Relaxed structures from a DFT study of interstitial H near the interface of amorphous ZrO2 on amorphous Al2O3

They can include metastable forms and reference structures, such as a clean host or a free molecule. Learned potentials proposed many of the starting structures, and made any amorphous part.

A periodic cell (Al52HO158Zr40, charge -2, net moment 1 μB), relaxed in r2SCAN:
251
Lattice="11 0 0 0 11 0 0 0 23.5601" pbc="T T T"
O 0.71 4.49 0.108
Al 3.278 7.125 0.073
Zr 0.038 6.549 0.16
Zr 4.627 2.24 0.441
Zr 1.111 9.447 0.388
O 9.606 3.072 0.494
O 3.73 5.401 0.53
O 6.995 7.21 0.456
O 2.312 0.141 0.571
Zr 8.131 1.759 0.83
O 10.158 8.32 1.012
Zr 4.486 9.963 1.044
Zr 8.045 8.77 1.15
O 1.71 7.524 1.22
O 4.374 7.77 1.4
O 8.577 10.91 1.438
O 0.836 1.921 1.647
O 7.42 4.965 1.57
O 6.308 9.782 1.75
Zr 5.348 5.81 1.887
O 4.376 1.058 2.002
O 4.989 3.672 1.989
O 10.265 5.828 2.094
Zr 10.982 3.793 2.156
O 0.797 9.764 2.393
O 6.974 1.66 2.589
O 3.347 9.873 2.718
Zr 2.063 0.582 2.762
O 1.615 4.285 3.053
Zr 10.548 8.008 3.063
Zr 2.897 7.929 3.221
O 8.517 9.024 3.199
Zr 8.311 5.38 3.352
O 3.897 6.157 3.352
O 6.639 6.729 3.36
Zr 7.386 10.795 3.397
Zr 5.158 2.423 3.607
O 9.473 3.573 3.554
O 1.217 6.996 3.878
O 3.231 1.662 4.069
O 6.911 3.962 4.223
O 8.997 0.705 4.288
O 9.366 6.942 4.437
O 0.945 0.719 4.459
O 6.056 9.585 4.459
Zr 2.606 5.03 4.589
O 4.365 3.948 4.701
Zr 7.439 7.949 4.919
Zr 8.316 2.531 5.026
O 10.925 8.948 4.981
O 3.35 8.376 5.131
O 6.42 1.5 5.15
O 1.765 3.427 5.633
Zr 10.378 10.801 5.552
O 7.473 5.996 5.765
O 8.509 9.556 5.753
Zr 2.297 1.428 5.954
Zr 5.783 4.766 6.021
Zr 10.858 7.164 6.104
Zr 4.725 9.461 6.072
O 4.083 0.425 6.172
O 1.563 5.945 6.183
O 10.034 2 6.296
O 10.152 5.177 6.298
O 4.138 5.955 6.452
O 7.692 3.464 6.729
O 6.437 8.291 6.659
O 1.266 10.88 6.787
O 4.802 3.274 7.208
Zr 0.7 4.14 7.209
Zr 5.72 1.431 7.414
O 1.078 8.104 7.489
O 7.755 0.824 7.606
Zr 8.453 5.264 7.571
Zr 7.742 9.714 7.623
O 9.902 10.495 7.619
Zr 2.861 6.914 7.69
O 9.372 7.304 7.687
O 5.745 10.364 7.727
O 1.561 2.356 7.908
O 6.389 5.267 8.033
O 3.743 8.758 7.971
Zr 9.509 1.643 8.248
O 9.976 3.773 8.446
Zr 0.724 9.893 8.468
O 1.551 5.444 8.556
O 3.915 0.989 8.737
Zr 5.085 4.154 9.108
O 6.15 2.412 9.201
O 10.997 0.792 9.527
O 4.082 6.053 9.468
O 8.347 9.295 9.504
Zr 4.337 10.07 9.489
O 8.566 5.619 9.613
Zr 2.284 1.76 9.732
O 2.186 10.436 9.824
O 3.181 3.629 9.882
Zr 9.422 7.508 9.94
O 6.131 0.024 10.046
O 8.909 2.216 10.139
O 0.038 8.762 10.078
O 5.762 8.536 10.202
O 2.271 7.429 10.309
Zr 2.092 5.363 10.511
O 0.754 3.783 10.647
Zr 9.594 4.099 10.631
O 5.635 3.926 11.117
O 10.641 6.126 11.118
Zr 4.474 7.276 11.094
Zr 5.836 1.682 11.165
Zr 7.171 9.713 11.273
O 3.867 1.384 11.385
O 3.681 9.149 11.44
Zr 10.191 0.886 11.456
O 8.415 7.908 11.617
Zr 1.578 8.993 11.565
O 1.366 1.492 11.71
O 8.203 0.458 11.94
O 8.268 4.477 12.191
O 3.248 5.937 12.228
O 6.173 6.531 12.21
O 10.204 2.725 12.299
Al 0.906 3.197 12.348
Al 6.521 4.777 12.312
O 10.959 10.164 12.309
H 5.879 10.927 12.268
Al 2.811 1.246 12.856
Al 10.796 6.316 12.884
O 6.521 2.232 13.04
Al 7.56 7.342 13.128
O 1.153 7.495 13.052
O 0.698 4.806 13.212
O 7.029 9.074 13.258
O 2.143 10.492 13.371
O 2.268 2.933 13.499
Al 8.122 1.394 13.563
O 9.133 6.346 13.711
Al 2.76 6.625 13.819
O 9.806 0.747 13.907
O 4.182 0.762 13.969
Al 8.432 4.586 14.148
O 6.654 4.683 14.086
O 3.586 8.214 14.143
Al 0.336 10.704 14.06
Al 5.638 1.583 14.438
Al 3.587 10.044 14.428
O 8.687 2.864 14.504
O 4.389 5.894 14.695
O 7.045 0.511 14.774
Al 1.562 4.082 14.821
Al 6.877 9.746 14.87
O 6.78 7.292 14.957
O 0.881 1.215 15.063
Al 10.249 2.134 15.109
Al 4.937 7.561 15.196
Al 5.434 4.668 15.333
O 1.958 5.833 15.252
O 5.2 9.526 15.448
O 10.836 9.658 15.402
O 10.874 3.837 15.5
O 5.252 2.883 15.59
O 8.237 9.19 15.859
O 8.454 5.218 15.99
O 3.006 10.703 15.975
Al 8.216 7.317 16.099
Al 2.229 1.306 16.198
O 2.421 3.175 16.15
O 9.998 7.089 16.39
O 9.667 1.232 16.531
Al 9.345 10.431 16.544
Al 10.254 5.181 16.608
Al 0.072 8.464 16.682
O 4.346 7.412 16.868
Al 2.25 6.237 16.989
O 5.882 4.923 17.088
Al 4.362 10.27 17.155
Al 5.504 2.413 17.328
O 1.638 7.911 17.33
O 5.245 0.75 17.357
Al 7.662 4.651 17.519
O 0.716 5.495 17.545
O 7.25 2.842 17.567
O 7.389 7.17 17.702
Al 8.524 1.655 17.77
O 10.358 9.694 17.822
O 8.036 10.976 17.829
O 2.465 1.52 17.917
Al 2.531 3.361 17.946
Al 5.644 7.634 18.013
O 9.586 4.339 18.105
O 3.196 5.17 18.053
O 5.589 9.365 18.209
O 3.009 10.05 18.4
O 4.392 3.153 18.573
Al 4.9 4.98 18.633
Al 2.154 8.64 18.866
Al 6.954 10.195 18.939
O 1.156 3.526 19.124
Al 0.143 5.035 19.218
O 9.151 2.033 19.345
O 7.631 5.101 19.262
Al 2.683 0.486 19.434
O 5.318 6.583 19.362
Al 10.692 10.354 19.439
Al 8.03 6.934 19.472
O 9.765 6.809 19.642
O 0.855 0.61 19.739
O 7.705 8.812 19.748
Al 8.815 3.815 19.784
O 0.695 8.961 19.825
O 1.15 6.218 20.142
O 3.061 7.902 20.152
O 6.705 0.409 20.273
Al 0.985 2.286 20.381
O 5.337 4.416 20.42
O 2.739 1.984 20.453
Al 3.971 3.194 20.563
Al 0.03 7.523 20.587
O 9.451 10.748 20.603
Al 8.272 1.248 20.736
O 10.254 4.234 20.738
O 3.743 10.623 20.753
Al 2.708 6.292 20.997
O 7.837 3.015 21.059
Al 5.711 6.052 21.173
O 7.271 6.912 21.183
O 2.982 4.505 21.329
Al 5.27 0.267 21.443
Al 3.96 8.865 21.378
Al 7.245 8.644 21.459
O 5.061 2.199 21.564
O 5.66 9.345 21.675
Al 6.371 3.42 21.844
O 4.322 6.931 21.924
O 0.424 2.385 22.081
O 0.051 8.039 22.275
Al 9.486 10.569 22.369
O 8.429 0.964 22.499
Al 10.329 3.842 22.55
O 6.356 5.026 22.572
O 1.943 6.332 22.63
O 8.382 9.229 22.653
O 9.386 5.492 22.945
O 3.105 8.915 23.017
Al 2.478 4.531 23.104
O 0.035 10.938 23.08
O 5.084 0.338 23.217
O 2.746 2.757 23.422
Al 1.248 1.512 23.484
O 6.569 2.666 23.497
Al 7.708 5.679 23.506

A periodic cell (Al52HO158Zr40, charge +1), relaxed in r2SCAN:
251
Lattice="11 0 0 0 11 0 0 0 23.5601" pbc="T T T"
O 0.688 4.498 0.135
Al 3.284 7.117 0.067
Zr 0.007 6.548 0.155
Zr 4.605 2.251 0.422
Zr 1.1 9.457 0.368
O 9.594 3.084 0.516
O 3.718 5.394 0.548
O 7.053 7.226 0.518
O 2.301 0.14 0.563
Zr 8.11 1.783 0.808
O 10.077 8.276 1.046
Zr 4.471 9.971 1.025
Zr 8.02 8.884 1.058
O 1.63 7.543 1.296
O 4.361 7.755 1.41
O 8.57 10.925 1.43
O 7.436 4.968 1.587
O 0.841 1.923 1.662
O 6.296 9.791 1.756
Zr 5.356 5.776 1.865
O 4.324 1.069 1.992
O 4.997 3.663 2.007
Zr -0.001 3.784 2.148
O 10.213 5.849 2.115
O 0.758 9.809 2.384
O 6.963 1.616 2.603
O 3.331 9.852 2.699
Zr 2.089 0.58 2.757
Zr 10.662 8.04 3.039
O 1.627 4.294 3.057
O 8.504 8.927 3.113
Zr 2.978 7.912 3.233
Zr 8.305 5.34 3.382
O 3.951 6.134 3.377
O 6.66 6.699 3.374
Zr 7.441 10.774 3.41
Zr 5.19 2.378 3.594
O 9.497 3.587 3.571
O 1.268 7.032 3.935
O 9.063 0.718 4.23
O 3.344 1.527 4.152
O 6.958 3.926 4.219
O 9.414 6.958 4.392
O 0.987 0.754 4.455
O 6.082 9.603 4.468
Zr 2.66 4.984 4.584
O 4.407 3.904 4.705
Zr 7.48 7.947 4.871
O 10.95 8.964 4.942
Zr 8.37 2.503 5.03
O 3.474 8.417 5.141
O 6.47 1.478 5.195
Zr 10.437 10.82 5.516
O 1.816 3.393 5.644
O 7.549 5.991 5.703
O 8.529 9.617 5.667
Zr 2.351 1.414 5.972
Zr 5.85 4.767 5.963
Zr 10.942 7.148 6.041
Zr 4.797 9.479 6.128
O 1.633 5.912 6.173
O 10.082 1.984 6.278
O 10.227 5.176 6.289
O 4.162 0.442 6.436
O 4.193 5.926 6.465
O 7.732 3.469 6.723
O 6.505 8.351 6.667
O 1.322 10.856 6.761
O 4.905 3.286 7.207
Zr 0.769 4.13 7.223
Zr 5.834 1.47 7.436
O 1.132 8.099 7.437
Zr 8.527 5.26 7.531
O 7.844 0.818 7.611
Zr 7.859 9.7 7.579
O 9.964 10.466 7.588
Zr 2.901 6.907 7.667
O 9.417 7.324 7.664
O 1.645 2.321 7.938
O 3.777 8.771 7.949
O 6.462 5.356 7.951
O 5.89 10.404 8.036
Zr 9.61 1.627 8.245
O 10.051 3.754 8.439
Zr 0.782 9.882 8.449
O 1.563 5.482 8.56
Zr 5.148 4.295 9.005
O 4.2 1.084 9.143
O 6.29 2.495 9.231
O 4.133 6.116 9.437
O 0.048 0.754 9.531
O 8.434 9.277 9.497
Zr 4.316 10.049 9.47
O 8.608 5.598 9.568
O 3.273 3.678 9.741
Zr 2.25 1.818 9.843
O 2.255 10.498 9.762
Zr 9.521 7.443 9.892
O 0.108 8.717 10.048
O 8.978 2.176 10.116
O 5.8 8.584 10.187
O 2.341 7.447 10.336
Zr 2.171 5.337 10.494
Zr 9.607 4.066 10.624
O 0.902 3.683 10.65
Zr 5.517 2 11.044
O 5.562 4.099 11.08
O 10.679 6.056 11.086
Zr 4.483 7.318 11.113
Zr 7.367 9.575 11.213
O 5.612 10.876 11.211
Zr 10.187 0.871 11.461
O 3.635 1.751 11.547
O 3.689 9.191 11.498
O 8.493 7.858 11.609
Zr 1.557 8.957 11.626
O 1.261 1.418 11.801
H 4.953 10.475 11.822
O 8.19 0.354 11.871
O 8.236 4.472 12.121
O 3.28 5.925 12.208
O 6.192 6.595 12.202
O 10.18 2.764 12.266
Al 6.523 4.855 12.285
O 10.914 10.094 12.291
Al 0.889 3.186 12.391
O 6.418 2.122 12.882
Al 10.784 6.28 12.869
Al 2.69 1.227 12.978
O 1.137 7.466 13.026
Al 7.577 7.344 13.147
O 0.708 4.802 13.21
O 7.009 9.098 13.184
O 2.073 10.45 13.424
Al 8.064 1.355 13.474
O 2.188 2.894 13.596
O 9.118 6.306 13.682
O 4.22 0.602 13.813
O 9.782 0.752 13.815
Al 2.767 6.567 13.824
O 6.617 4.641 14.04
O 3.55 8.18 14.134
Al 0.272 10.667 14.061
Al 8.402 4.561 14.151
Al 5.585 1.541 14.366
O 8.609 2.822 14.429
Al 3.545 9.995 14.459
O 6.993 0.477 14.676
O 4.379 5.87 14.663
Al 6.838 9.712 14.846
Al 1.499 4.08 14.87
O 6.771 7.308 14.911
O 0.812 1.18 15.082
Al 10.179 2.118 15.074
Al 4.908 7.537 15.195
Al 5.396 4.619 15.302
O 1.943 5.819 15.261
O 5.167 9.488 15.436
O 10.77 9.627 15.391
O 5.19 2.825 15.532
O 10.787 3.834 15.47
O 8.19 9.183 15.847
O 8.402 5.203 15.968
O 3.02 10.778 15.966
Al 8.172 7.317 16.109
Al 2.133 1.314 16.25
O 2.341 3.171 16.194
O 9.947 7.079 16.392
O 9.585 1.215 16.481
Al 10.207 5.182 16.613
Al 9.291 10.415 16.554
Al 0.03 8.45 16.687
O 4.302 7.362 16.855
Al 2.23 6.238 17.004
O 5.822 4.877 17.059
Al 4.317 10.305 17.188
Al 5.465 2.417 17.311
O 1.601 7.911 17.336
O 5.254 0.745 17.408
O 7.212 2.841 17.522
Al 7.613 4.644 17.505
O 0.682 5.49 17.539
Al 8.472 1.65 17.748
O 7.323 7.152 17.684
O 10.329 9.696 17.815
O 7.995 10.968 17.82
O 2.434 1.523 17.953
Al 2.496 3.368 17.981
Al 5.583 7.628 18.014
O 9.54 4.356 18.105
O 3.157 5.168 18.086
O 5.519 9.354 18.207
O 2.952 10.059 18.404
O 4.366 3.152 18.586
Al 4.87 4.971 18.637
Al 2.107 8.643 18.877
Al 6.88 10.214 18.913
O 1.119 3.533 19.143
Al 0.105 5.038 19.221
O 7.571 5.099 19.249
O 9.088 2.045 19.322
O 5.28 6.577 19.368
Al 10.659 10.364 19.426
Al 2.642 0.488 19.462
Al 7.976 6.933 19.461
O 9.709 6.824 19.653
O 7.636 8.817 19.71
O 0.816 0.616 19.76
Al 8.771 3.822 19.775
O 0.65 8.969 19.837
O 1.094 6.222 20.17
O 3.02 7.904 20.164
O 6.66 0.408 20.278
Al 0.949 2.294 20.394
O 2.704 1.987 20.483
O 5.306 4.42 20.451
Al 3.934 3.2 20.581
Al 10.976 7.535 20.597
O 9.406 10.768 20.572
Al 8.222 1.264 20.717
O 10.211 4.227 20.738
O 3.711 10.62 20.77
Al 2.66 6.297 21.002
O 7.796 3.028 21.061
Al 5.678 6.066 21.18
O 7.238 6.929 21.191
O 2.944 4.516 21.346
Al 5.237 0.276 21.448
Al 7.209 8.669 21.416
Al 3.929 8.865 21.382
O 5.023 2.212 21.6
O 5.627 9.348 21.715
Al 6.335 3.451 21.843
O 4.29 6.942 21.942
O 0.398 2.396 22.1
O 0.031 8.057 22.3
Al 9.488 10.607 22.321
O 8.421 0.991 22.493
Al 10.302 3.842 22.545
O 6.324 5.055 22.608
O 8.365 9.271 22.603
O 1.922 6.347 22.665
O 9.376 5.493 22.942
O 3.078 8.91 23.044
Al 2.454 4.537 23.114
O 0.022 10.944 23.077
O 5.085 0.351 23.23
O 2.721 2.766 23.437
Al 1.237 1.52 23.483
O 6.553 2.696 23.508
Al 7.707 5.692 23.505

A periodic cell (Al52HO158Zr40, net moment 1 μB), relaxed in r2SCAN:
251
Lattice="11 0 0 0 11 0 0 0 23.5601" pbc="T T T"
O 0.682 4.499 0.133
Al 3.261 7.12 0.075
Zr 0 6.548 0.156
Zr 4.599 2.246 0.422
Zr 1.091 9.455 0.371
O 9.583 3.087 0.514
O 3.705 5.395 0.543
O 7.051 7.227 0.518
O 2.29 0.141 0.556
Zr 8.102 1.78 0.815
O 10.071 8.273 1.044
Zr 4.462 9.971 1.032
Zr 8.013 8.889 1.065
O 1.637 7.538 1.266
O 4.356 7.755 1.408
O 8.571 10.919 1.402
O 0.827 1.931 1.648
O 7.418 4.965 1.598
O 6.29 9.798 1.753
Zr 5.34 5.779 1.871
O 4.32 1.059 1.984
O 4.979 3.655 2.001
O 10.209 5.851 2.11
Zr 10.984 3.791 2.155
O 0.745 9.8 2.378
O 6.94 1.605 2.578
Zr 2.062 0.584 2.749
O 3.313 9.855 2.696
Zr 10.641 8.028 3.046
O 1.605 4.287 3.075
O 8.491 8.93 3.117
Zr 2.971 7.912 3.246
Zr 8.275 5.336 3.409
O 3.934 6.122 3.37
O 6.637 6.699 3.374
Zr 7.417 10.773 3.435
Zr 5.175 2.37 3.587
O 9.483 3.591 3.574
O 1.254 7.037 3.909
O 3.302 1.555 4.118
O 9.067 0.724 4.162
O 6.93 3.906 4.207
O 0.951 0.766 4.43
O 9.396 6.947 4.389
O 6.05 9.566 4.437
Zr 2.652 4.979 4.599
O 4.396 3.89 4.699
Zr 7.463 7.947 4.88
O 10.903 8.949 4.942
Zr 8.353 2.481 5.012
O 6.496 1.421 5.147
O 3.445 8.398 5.137
Zr 10.393 10.818 5.505
O 1.82 3.405 5.681
O 7.553 5.958 5.67
O 8.461 9.677 5.666
Zr 2.322 1.405 5.952
Zr 5.836 4.752 5.963
Zr 10.914 7.16 6.065
Zr 4.788 9.499 6.109
O 1.611 5.924 6.159
O 9.995 1.913 6.27
O 10.217 5.184 6.32
O 4.123 0.468 6.381
O 4.175 5.911 6.427
O 6.496 8.312 6.649
O 7.689 3.459 6.707
O 1.286 10.827 6.696
O 4.915 3.323 7.211
Zr 0.769 4.146 7.267
Zr 5.832 1.511 7.487
Zr 8.503 5.24 7.527
O 1.104 8.094 7.459
Zr 2.904 6.905 7.622
O 9.362 7.37 7.628
Zr 7.84 9.661 7.627
O 9.956 10.434 7.568
O 7.819 0.798 7.754
O 1.538 2.269 7.921
O 6.446 5.409 7.948
O 3.756 8.765 7.892
O 5.858 10.39 7.859
Zr 9.607 1.578 8.271
O 10.017 3.714 8.416
Zr 0.818 9.924 8.428
O 1.538 5.51 8.567
O 4.311 1.173 9.037
Zr 5.126 4.362 9.043
O 6.348 2.642 9.221
Zr 4.396 10.07 9.406
O 3.976 6.253 9.501
O 2.34 10.708 9.503
O 10.961 0.629 9.57
O 3.268 3.701 9.616
O 8.688 5.61 9.551
O 8.466 9.291 9.559
Zr 2.305 1.842 9.789
Zr 9.577 7.462 9.864
O 5.844 8.504 9.982
O 0.338 8.614 10.092
O 9.011 2.174 10.156
Zr 2.164 5.32 10.544
O 0.894 3.612 10.584
Zr 9.651 4.055 10.604
O 5.854 10.917 10.747
Zr 5.617 1.894 10.968
O 3.378 8.935 11.01
O 5.522 4.16 11.096
O 10.777 6.014 11.08
Zr 4.774 7.377 11.203
Zr 7.332 9.565 11.349
Zr 10.18 0.89 11.485
O 3.706 1.709 11.48
O 8.562 7.73 11.522
O 1.316 1.383 11.758
Zr 1.462 8.92 11.797
O 8.219 0.362 11.909
O 8.28 4.41 12.12
O 3.17 6.261 12.12
O 6.382 6.569 12.245
O 10.25 2.777 12.307
Al 0.969 3.141 12.341
Al 6.58 4.802 12.283
H 4.876 9.73 12.263
O 10.912 10.097 12.341
O 5.458 9.018 12.553
Al 2.757 1.199 12.911
O 6.436 2.099 12.869
Al 10.821 6.193 12.856
O 0.873 4.786 13.148
O 1.042 7.461 13.145
Al 7.806 7.311 13.154
O 7.791 9.095 13.344
O 2.11 10.43 13.415
Al 8.072 1.313 13.5
O 2.241 2.836 13.584
O 9.209 6.2 13.693
O 4.24 0.589 13.794
O 9.807 0.761 13.842
Al 2.737 6.605 13.846
O 6.644 4.618 14.047
Al 0.276 10.685 14.103
Al 8.424 4.511 14.171
Al 5.607 1.516 14.344
O 3.431 8.2 14.256
O 8.601 2.783 14.464
Al 3.597 9.998 14.482
O 4.407 5.884 14.574
O 6.989 0.417 14.662
Al 1.544 4.055 14.839
Al 6.933 9.614 14.819
O 6.808 7.371 14.903
O 0.831 1.175 15.107
Al 10.197 2.117 15.075
Al 4.912 7.562 15.166
Al 5.397 4.613 15.277
O 1.976 5.789 15.27
O 10.805 3.852 15.415
O 5.213 9.469 15.414
O 10.766 9.639 15.419
O 5.208 2.802 15.527
O 8.411 5.188 15.972
O 8.171 9.19 16.024
O 3.077 10.807 15.972
Al 2.166 1.322 16.245
O 2.361 3.171 16.189
Al 8.171 7.352 16.156
O 9.945 7.08 16.4
O 9.616 1.234 16.507
Al 10.212 5.182 16.599
Al 9.296 10.435 16.612
Al 0.026 8.453 16.7
O 4.319 7.324 16.831
O 5.813 4.866 17.044
Al 2.238 6.236 17.004
Al 4.345 10.314 17.202
Al 5.487 2.414 17.312
O 1.603 7.907 17.341
O 5.292 0.74 17.475
O 7.227 2.856 17.541
Al 7.609 4.666 17.509
O 0.686 5.486 17.527
O 7.313 7.104 17.701
Al 8.509 1.691 17.771
O 10.351 9.699 17.844
O 8.03 0.018 17.878
O 2.445 1.525 17.952
Al 2.503 3.367 17.981
Al 5.579 7.61 18.006
O 9.551 4.361 18.105
O 3.154 5.164 18.092
O 5.528 9.336 18.199
O 2.96 10.06 18.398
O 4.373 3.15 18.58
Al 4.868 4.964 18.633
Al 2.11 8.647 18.878
Al 6.875 10.233 18.903
O 1.117 3.529 19.136
Al 0.11 5.038 19.211
O 9.124 2.066 19.349
O 7.578 5.099 19.26
O 5.269 6.568 19.364
Al 2.649 0.49 19.461
Al 7.977 6.936 19.471
Al 10.667 10.363 19.452
O 9.711 6.838 19.65
O 7.637 8.826 19.697
O 0.825 0.617 19.761
Al 8.777 3.835 19.788
O 0.665 8.972 19.856
O 1.101 6.228 20.151
O 3.03 7.905 20.157
O 6.663 0.41 20.288
Al 0.949 2.295 20.392
O 2.705 1.992 20.477
O 5.307 4.418 20.451
Al 3.937 3.2 20.582
Al 10.982 7.533 20.598
O 9.412 10.772 20.587
Al 8.227 1.268 20.72
O 10.217 4.25 20.743
O 3.711 10.622 20.765
Al 2.665 6.297 20.996
O 7.796 3.033 21.062
Al 5.676 6.066 21.181
O 7.228 6.94 21.181
O 2.943 4.515 21.338
Al 5.238 0.275 21.449
Al 7.208 8.68 21.405
Al 3.928 8.864 21.385
O 5.024 2.211 21.596
O 5.624 9.349 21.704
Al 6.335 3.451 21.847
O 4.286 6.94 21.939
O 0.391 2.4 22.093
O 0.02 8.052 22.298
Al 9.473 10.613 22.34
O 8.412 0.999 22.492
Al 10.296 3.846 22.549
O 6.329 5.058 22.603
O 1.913 6.342 22.648
O 8.356 9.271 22.601
O 9.365 5.492 22.945
O 3.074 8.912 23.038
Al 2.447 4.536 23.108
O 0.017 10.946 23.074
O 5.076 0.346 23.226
O 2.716 2.764 23.426
Al 1.227 1.52 23.478
O 6.545 2.696 23.505
Al 7.701 5.687 23.525
